Relaxed structures from a DFT study of the aqueous cleavage of the Si-O bond of Si(OSiH3)(OH)2-OSiH3 (a cluster model of SiO2) by two HF; 3 further explicit waters, its parts already together

They can include metastable forms and fragments. Learned potentials proposed many of the starting structures.

The reactants' complex (2 F, 16 H, 7 O and 3 Si atoms, singlet), relaxed in B3LYP-D4 in a continuum of water:
28
pbc="F F F"
O 1.553 0.015 1.034
Si -0.039 0.31 1.38
O -0.521 1.777 0.897
O -0.239 0.213 2.981
Si -1.164 0.474 4.321
O -0.839 -0.855 0.593
Si -1.257 -2.448 0.492
F -1.617 0.308 -2.661
F -0.697 2.182 -1.658
O 1.852 2.098 -2.272
O 2.214 -0.291 -1.511
O 0.293 -1.584 -2.562
H 2.235 0.536 1.487
H -0.595 1.965 -0.079
H -2.379 -0.372 4.257
H -0.354 0.109 5.505
H -1.553 1.902 4.391
H -2.204 -2.602 -0.633
H -0.049 -3.276 0.266
H -1.907 -2.861 1.759
H -0.445 -0.935 -2.646
H -1.214 1.163 -2.207
H 0.88 2.211 -2.098
H 1.968 2.233 -3.226
H 2.017 -0.239 -0.528
H 2.112 0.682 -1.867
H 1.453 -0.845 -1.946
H 0.493 -1.871 -3.467

The products' complex (2 F, 16 H, 7 O and 3 Si atoms, singlet), relaxed in B3LYP-D4 in a continuum of water:
28
pbc="F F F"
O -1.627 0.713 0.38
Si -0.715 1.218 -0.85
O 0.36 0.118 -1.382
O -0.004 2.605 -0.445
Si 0.173 3.901 0.563
O 1.923 -0.549 0.628
Si 2.693 0.627 1.511
F -2.148 -2.987 -1.839
F -1.634 1.502 -2.14
O 0.362 -2.273 1.845
O -2.086 -1.899 0.644
O -0.325 -1.93 -3.001
H -1.853 -0.254 0.472
H 1.022 -0.195 -0.699
H -0.472 5.079 -0.061
H -0.46 3.609 1.87
H 1.62 4.149 0.741
H 3.645 0.022 2.475
H 3.416 1.472 0.535
H 1.71 1.454 2.256
H -0.601 -1.568 -3.859
H 1.356 -1.229 1.109
H -0.529 -2.218 1.422
H 0.643 -3.194 1.734
H -2.166 -2.333 -0.236
H -1.383 -2.534 -2.357
H -2.879 -2.154 1.141
H -0.04 -1.15 -2.456

An intermediate (2 F, 16 H, 7 O and 3 Si atoms, singlet), relaxed in B3LYP-D4 in a continuum of water:
28
pbc="F F F"
O -1.856 0.787 0.824
Si -0.552 1.013 -0.217
O -0.36 -0.003 -1.549
O 0.548 2.232 0.066
Si 0.749 3.8 -0.388
O 0.43 -0.095 0.75
Si 1.945 0.213 1.344
F 0.42 -3.787 -0.754
F -1.519 2.082 -1.192
O -0.452 -2.413 1.225
O -2.894 -1.71 1.224
O 1.273 -1.978 -2.003
H -2.618 1.335 0.582
H -0.8 0.307 -2.354
H 0.866 3.926 -1.861
H -0.372 4.648 0.089
H 2.008 4.271 0.237
H 2.387 -1.063 1.964
H 2.908 0.566 0.274
H 1.947 1.261 2.391
H 2.165 -1.742 -1.699
H -0.065 -1.466 1.021
H -1.473 -2.281 1.201
H -0.171 -3.015 0.469
H -3.407 -1.973 0.443
H 0.84 -2.962 -1.34
H -2.628 -0.769 1.062
H 0.681 -1.184 -1.808

An intermediate (2 F, 16 H, 7 O and 3 Si atoms, singlet), relaxed in B3LYP-D4 in a continuum of water:
28
pbc="F F F"
O -1.894 0.808 0.851
Si -0.67 1.029 -0.262
O -0.509 -0.056 -1.523
O 0.517 2.146 0.015
Si 0.859 3.71 -0.382
O 0.376 -0.128 0.751
Si 1.911 0.251 1.352
F 0.627 -3.835 -0.833
F -1.603 2.103 -1.202
O -0.415 -2.415 1.245
O -3.011 -1.722 1.24
O 1.353 -1.887 -2.036
H -2.676 1.352 0.669
H -0.967 0.202 -2.337
H 0.961 3.867 -1.853
H -0.182 4.624 0.144
H 2.164 4.032 0.241
H 2.342 -1.008 2.005
H 2.84 0.578 0.253
H 1.84 1.33 2.355
H 2.217 -1.574 -1.725
H 0.019 -1.128 0.946
H -1.406 -2.348 1.206
H -0.133 -3.014 0.52
H -3.522 -1.948 0.448
H 0.965 -3.01 -1.353
H -2.704 -0.799 1.092
H 0.701 -1.162 -1.826

An intermediate (2 F, 16 H, 7 O and 3 Si atoms, singlet), relaxed in B3LYP-D4 in a continuum of water:
28
pbc="F F F"
O -0.126 -1.045 0.259
Si -0.571 0.765 0.342
O 0.88 1.104 -0.42
O -1.896 0.391 -0.57
Si -3.148 1.244 -1.22
O -0.589 0.596 1.983
Si -0.811 1.604 3.269
F 3.786 -1.656 -0.597
F -0.984 2.429 0.418
O -0.009 -2.16 -2.185
O 2.042 -1.811 1.485
O 2.238 -0.555 -2.037
H -0.127 -1.474 -0.64
H 1.036 2.048 -0.577
H -2.658 2.277 -2.164
H -3.992 0.274 -1.957
H -3.96 1.89 -0.16
H -2.173 2.189 3.258
H -0.643 0.785 4.492
H 0.194 2.694 3.271
H 1.775 0.112 -1.461
H 2.762 -1.767 0.816
H 0.044 -3.129 -2.214
H -0.72 -1.921 -2.802
H 0.715 -1.334 0.744
H 2.295 -1.178 2.175
H 3.114 -1.176 -1.251
H 1.524 -1.197 -2.257
